Relaxed structures: Re(0001) on HfC(001) (rock salt structure)

The metal film is strained to fit the substrate, and the learned potential PET-MAD placed it. DFT then relaxed the substrate's upper half and the film's two nearest planes, with the rest of the film rigid.

The substrate's slab alone (28 C and 28 Hf atoms), relaxed in r2SCAN+rVV10:
56
Lattice="3.2741 6.5481 0 -9.8222 3.2741 0 0 0 27.2227" pbc="T T F"
C -4.911 1.636 5.5
C -1.637 1.636 5.5
C -8.185 4.911 5.5
C -4.911 4.911 5.5
C -1.637 4.911 5.5
C 1.637 4.911 5.5
C -4.911 8.185 5.5
Hf 0 0 5.581
Hf -6.548 3.274 5.581
Hf -3.274 3.274 5.581
Hf 0 3.274 5.581
Hf -6.548 6.548 5.581
Hf -3.274 6.548 5.581
Hf 0 6.548 5.581
C 0 0 7.819
Hf -4.911 1.637 7.819
Hf -1.637 1.637 7.819
C -6.548 3.274 7.819
C -3.274 3.274 7.819
C 0 3.274 7.819
Hf -8.185 4.911 7.819
Hf -4.911 4.911 7.819
Hf -1.637 4.911 7.819
Hf 1.637 4.911 7.819
C -6.548 6.548 7.819
C -3.274 6.548 7.819
C 0 6.548 7.819
Hf -4.911 8.185 7.819
Hf 0 0 10.105
C -4.911 1.637 10.131
C -1.637 1.637 10.131
Hf -6.548 3.274 10.105
Hf -3.274 3.274 10.105
Hf 0 3.274 10.105
C -8.185 4.911 10.131
C -4.911 4.911 10.131
C -1.637 4.911 10.131
C 1.637 4.911 10.131
Hf -6.548 6.548 10.105
Hf -3.274 6.548 10.105
Hf 0 6.548 10.105
C -4.911 8.185 10.131
C 0 0 12.436
Hf -4.911 1.637 12.356
Hf -1.637 1.637 12.356
C -6.548 3.274 12.436
C -3.274 3.274 12.436
C 0 3.274 12.436
Hf -8.185 4.911 12.356
Hf -4.911 4.911 12.356
Hf -1.637 4.911 12.356
Hf 1.637 4.911 12.356
C -6.548 6.548 12.436
C -3.274 6.548 12.436
C 0 6.548 12.436
Hf -4.911 8.185 12.356

The strained film alone (48 Re atoms), relaxed in r2SCAN+rVV10:
48
Lattice="3.2741 6.5481 0 -9.8222 3.2741 0 0 0 27.2227" pbc="T T F"
Re -0.25 2.262 14.661
Re -2.706 3.081 14.661
Re -5.161 3.899 14.661
Re 1.66 4.172 14.661
Re -7.617 4.718 14.661
Re -0.796 4.991 14.661
Re -3.251 5.809 14.661
Re -5.707 6.628 14.661
Re 1.114 6.9 14.661
Re -1.341 7.719 14.661
Re -3.797 8.537 14.661
Re -6.253 9.356 14.661
Re -1.73 1.871 16.803
Re -4.186 2.689 16.803
Re -6.641 3.508 16.803
Re 0.18 3.781 16.803
Re -9.097 4.326 16.803
Re -2.276 4.599 16.803
Re -4.732 5.418 16.803
Re 2.089 5.691 16.803
Re -7.187 6.236 16.803
Re -0.366 6.509 16.803
Re -2.822 7.328 16.803
Re -5.277 8.146 16.803
Re -0.246 2.261 19.136
Re -2.701 3.079 19.136
Re -5.157 3.898 19.136
Re 1.664 4.171 19.136
Re -7.612 4.716 19.136
Re -0.791 4.989 19.136
Re -3.247 5.808 19.136
Re -5.703 6.626 19.136
Re 1.118 6.899 19.136
Re -1.337 7.718 19.136
Re -3.793 8.536 19.136
Re -6.248 9.355 19.136
Re -1.701 1.897 21.361
Re -4.157 2.715 21.361
Re -6.612 3.534 21.361
Re 0.209 3.807 21.361
Re -9.068 4.353 21.361
Re -2.247 4.625 21.361
Re -4.702 5.444 21.361
Re 2.119 5.717 21.361
Re -7.158 6.262 21.361
Re -0.337 6.535 21.361
Re -2.792 7.354 21.361
Re -5.248 8.172 21.361
